Relaxed surfaces of Al4As2S3 (Cmc21)

Miller indices refer to the conventional cell with roughly a = 19.0 Å, b = 6.7 Å, c = 6.3 Å. A slab's termination, or an adsorbate's site, needn't be the most stable one. Unless it was free, the lattice is the bulk crystal's, which may come from another functional.

A (110) slab (16 Al, 8 As and 12 S atoms), relaxed in r2SCAN+rVV10 with the first 14 atoms held:
36
Lattice="6.3166 0 0 0 10.1303 0 0 0 25.5929" pbc="T T F"
Al 3.064 7.702 10.519
S 0.751 7.609 10.568
S 3.85 9.706 10.901
As 0.768 3.883 11.926
Al 3.201 3.939 11.991
Al 0.042 6.192 12.219
As 3.927 6.248 12.284
S 0.692 0.424 13.309
S 3.909 2.522 13.642
Al 6.222 2.429 13.691
As 0.768 6.993 14.399
Al 3.201 6.99 14.485
S 3.909 9.129 14.883
Al 6.222 9.232 14.863
S 0.602 8.37 7.107
S 3.88 0.517 7.25
As 0.683 4.611 7.739
Al 5.811 10.009 7.97
S 3.911 6.826 8.546
Al 6.297 6.795 8.519
Al 2.863 4.833 8.585
Al 3.059 0.865 9.277
S 0.753 1.077 9.399
Al 0.066 3.254 9.657
As 3.94 3.106 9.836
Al 3.04 3.115 15.692
S 0.736 3.247 15.675
As 3.945 5.353 16.15
Al 0.088 5.403 16.159
S 0.748 9.768 16.956
Al 3.123 9.853 16.958
S 3.792 1.796 17.265
Al 2.935 6.577 17.968
Al 6.082 8.069 18.108
As 0.707 5.91 18.475
As 3.884 8.554 18.894

A (310) slab (24 Al, 12 As and 18 S atoms), relaxed in r2SCAN+rVV10 with the first 22 atoms held:
54
Lattice="6.3166 0 0 0 13.9014 0 0 0 27.3688" pbc="T T F"
Al 3.064 11.016 11.069
S 0.751 10.956 11.155
S 3.909 2.945 11.587
Al 6.222 2.885 11.673
S 0.692 0.927 12.248
Al 0.042 6.596 12.446
As 3.927 6.633 12.524
Al 3.064 4.429 13.134
S 0.751 4.512 13.069
Al 0.042 10.45 13.271
As 3.927 10.529 13.303
As 0.768 8.262 14.066
Al 3.201 8.341 14.098
Al 6.222 0.46 14.235
S 3.909 0.378 14.3
As 0.768 12.158 14.845
Al 3.201 12.195 14.922
S 3.85 3.962 15.12
Al 3.064 2.004 15.696
S 0.751 1.944 15.782
S 3.909 7.835 16.213
Al 6.222 7.774 16.3
S 3.782 12.283 6.518
As 3.706 1.951 7.593
S 0.361 10.197 7.722
Al 5.36 11.944 7.975
Al 2.96 13.583 8.078
S 0.659 13.631 8.221
Al 5.896 1.644 8.314
As 3.741 5.687 8.39
Al 5.946 5.476 9.108
As 0.776 3.4 9.44
Al 3.259 3.494 9.387
Al 6.159 9.416 9.661
S 3.854 9.292 9.777
S 4.059 12.716 9.967
Al 3.227 7.146 10.238
As 0.779 7.253 10.226
As 3.937 11.537 17.143
Al 0.069 11.644 17.131
S 0.901 6.075 17.401
S 0.696 9.498 17.592
Al 3.001 9.375 17.708
As 3.934 1.49 17.929
Al 0.101 1.395 17.981
Al 2.788 13.314 18.261
As 0.583 13.103 18.978
Al 2.738 3.245 19.055
S 3.818 5.16 19.148
Al 6.118 5.208 19.291
Al 2.201 6.847 19.394
S 3.519 8.594 19.646
As 0.548 2.939 19.775
S 0.624 6.508 20.851

A (100) slab (16 Al, 8 As and 12 S atoms), relaxed in r2SCAN+rVV10 with the first 14 atoms held:
36
Lattice="6.3166 0 0 0 6.7315 0 0 0 31.1762" pbc="T T F"
As 0.768 1.121 12.549
As 3.927 5.61 12.549
Al 3.201 1.201 12.581
Al 0.042 5.53 12.581
Al 0.042 2.165 14.63
Al 3.201 4.567 14.63
As 3.927 2.244 14.661
As 0.768 4.487 14.661
S 0.751 1.078 16.515
S 3.909 5.653 16.515
Al 3.064 1.063 16.619
Al 6.222 5.669 16.619
S 3.85 2.089 18.383
S 0.692 4.642 18.383
S 3.583 2.144 6.456
S 0.424 4.588 6.456
Al 5.186 3.334 7.365
Al 2.028 3.398 7.365
S 0.442 1.891 8.506
S 3.6 4.841 8.506
Al 6.258 2.369 10.582
Al 3.1 4.363 10.582
S 3.938 2.226 10.725
S 0.78 4.505 10.725
Al 3.077 1.056 20.146
Al 6.235 5.675 20.146
S 0.762 1.091 20.311
S 3.92 5.64 20.311
As 3.939 2.231 22.124
As 0.781 4.5 22.124
Al 0.073 2.153 22.257
Al 3.231 4.578 22.257
Al 2.923 0.79 23.792
Al 6.082 5.942 23.792
As 0.698 1.303 24.465
As 3.856 5.428 24.465

A (010) slab (32 Al, 16 As and 24 S atoms), relaxed in r2SCAN+rVV10 with the first 36 atoms held:
72
Lattice="6.3166 0 0 0 19.1097 0 0 0 28.5059" pbc="T T F"
S 3.85 0 11.294
As 3.927 3.721 11.449
Al 0.042 3.753 11.369
Al 0.042 15.357 11.369
As 3.927 15.388 11.449
S 3.909 7.687 11.492
Al 6.222 7.791 11.507
Al 6.222 11.319 11.507
S 3.909 11.423 11.492
S 0.751 7.687 13.648
Al 3.064 7.791 13.633
Al 3.064 11.319 13.633
S 0.751 11.423 13.648
As 0.768 3.721 13.691
As 0.768 15.388 13.691
S 0.692 0 13.847
Al 3.201 3.753 13.771
Al 3.201 15.357 13.771
Al 0.042 5.802 14.735
S 3.85 9.555 14.659
Al 0.042 13.308 14.735
As 3.927 5.834 14.814
As 3.927 13.276 14.814
Al 6.222 1.764 14.873
S 3.909 1.868 14.858
S 3.909 17.242 14.858
Al 6.222 17.346 14.873
Al 3.064 1.764 16.999
S 0.751 1.868 17.014
S 0.751 17.242 17.014
Al 3.064 17.346 16.999
As 0.768 5.834 17.057
Al 3.201 5.802 17.137
As 0.768 13.276 17.057
Al 3.201 13.308 17.137
S 0.692 9.555 17.212
As 0.737 3.827 6.634
S 0.574 0.029 7.214
Al 2.922 4.001 7.583
Al 6.291 1.982 8.032
As 3.871 6.149 7.973
S 3.914 2.019 8.103
Al 6.099 5.346 8.208
S 3.871 17.036 8.155
Al 5.802 17.886 8.597
As 0.618 13.286 10.148
S 0.767 1.918 10.22
Al 3.069 17.342 10.198
Al 3.085 1.767 10.26
As 0.8 5.838 10.338
Al 3.261 5.819 10.327
S 0.752 17.265 10.352
S 0.657 9.547 10.462
Al 2.841 13.328 10.858
Al 6 3.774 17.648
S 3.815 19.102 18.044
S 3.911 7.711 18.154
Al 6.243 11.322 18.246
Al 0.103 15.374 18.179
As 3.959 15.393 18.168
Al 6.227 7.787 18.308
S 3.926 11.473 18.285
As 3.776 3.731 18.358
Al 2.643 8.331 19.909
Al 2.941 14.9 20.298
S 0.713 7.481 20.351
S 0.756 11.573 20.403
Al 3.133 11.537 20.474
As 0.713 15.704 20.533
Al 6.081 13.555 20.923
S 3.733 9.584 21.292
As 3.895 13.382 21.871

A (110) slab (32 Al, 16 As and 24 S atoms), relaxed in r2SCAN+rVV10 with the first 28 atoms held:
72
Lattice="6.3166 0 0 0 20.2607 0 0 0 26.9756" pbc="T T F"
Al 0.042 3.14 11.108
Al 0.042 13.271 11.108
As 3.927 3.137 11.194
As 3.927 13.268 11.194
Al 3.064 7.702 11.902
Al 3.064 17.832 11.902
S 0.751 7.609 11.951
S 0.751 17.739 11.951
S 3.85 9.706 12.284
S 3.85 19.837 12.284
As 0.768 3.883 13.309
As 0.768 14.013 13.309
Al 3.201 3.939 13.374
Al 3.201 14.069 13.374
Al 0.042 6.192 13.602
Al 0.042 16.322 13.602
As 3.927 6.248 13.667
As 3.927 16.378 13.667
S 0.692 0.424 14.692
S 0.692 10.554 14.692
S 3.909 2.522 15.025
S 3.909 12.652 15.025
Al 6.222 2.429 15.074
Al 6.222 12.559 15.074
As 0.768 6.993 15.782
As 0.768 17.123 15.782
Al 3.201 6.99 15.868
Al 3.201 17.12 15.868
As 0.718 1.504 6.693
As 3.859 4.171 7.108
Al 2.909 2.01 7.481
Al 6.082 3.482 7.603
S 0.612 8.378 8.437
S 0.602 18.394 8.355
Al 6.275 0.21 8.643
S 3.9 0.331 8.649
S 3.877 10.669 8.618
As 0.633 14.713 9.208
Al 5.826 10.035 9.278
As 0.799 4.726 9.405
Al 3.258 4.699 9.421
S 3.901 6.853 9.918
Al 6.21 6.919 9.917
Al 2.834 14.994 9.949
S 3.888 16.985 9.918
Al 6.271 16.96 9.894
Al 3.064 0.89 10.736
S 0.751 0.999 10.686
Al 3.077 11.01 10.665
S 0.755 11.131 10.793
S 3.913 9.13 16.182
Al 6.222 19.371 16.239
Al 6.236 9.251 16.311
S 3.91 19.261 16.289
Al 5.993 5.267 17.027
S 0.73 3.276 17.057
Al 3.113 3.301 17.082
Al 3.052 13.341 17.058
S 0.742 13.408 17.058
As 3.957 15.535 17.57
Al 0.1 15.562 17.555
Al 2.668 10.225 17.697
As 3.791 5.547 17.767
S 0.742 19.93 18.327
Al 3.116 20.05 18.333
S 0.719 9.592 18.357
S 3.77 11.883 18.539
S 3.76 1.866 18.621
Al 2.924 16.779 19.372
Al 6.067 18.25 19.494
As 0.701 16.089 19.868
As 3.876 18.757 20.283
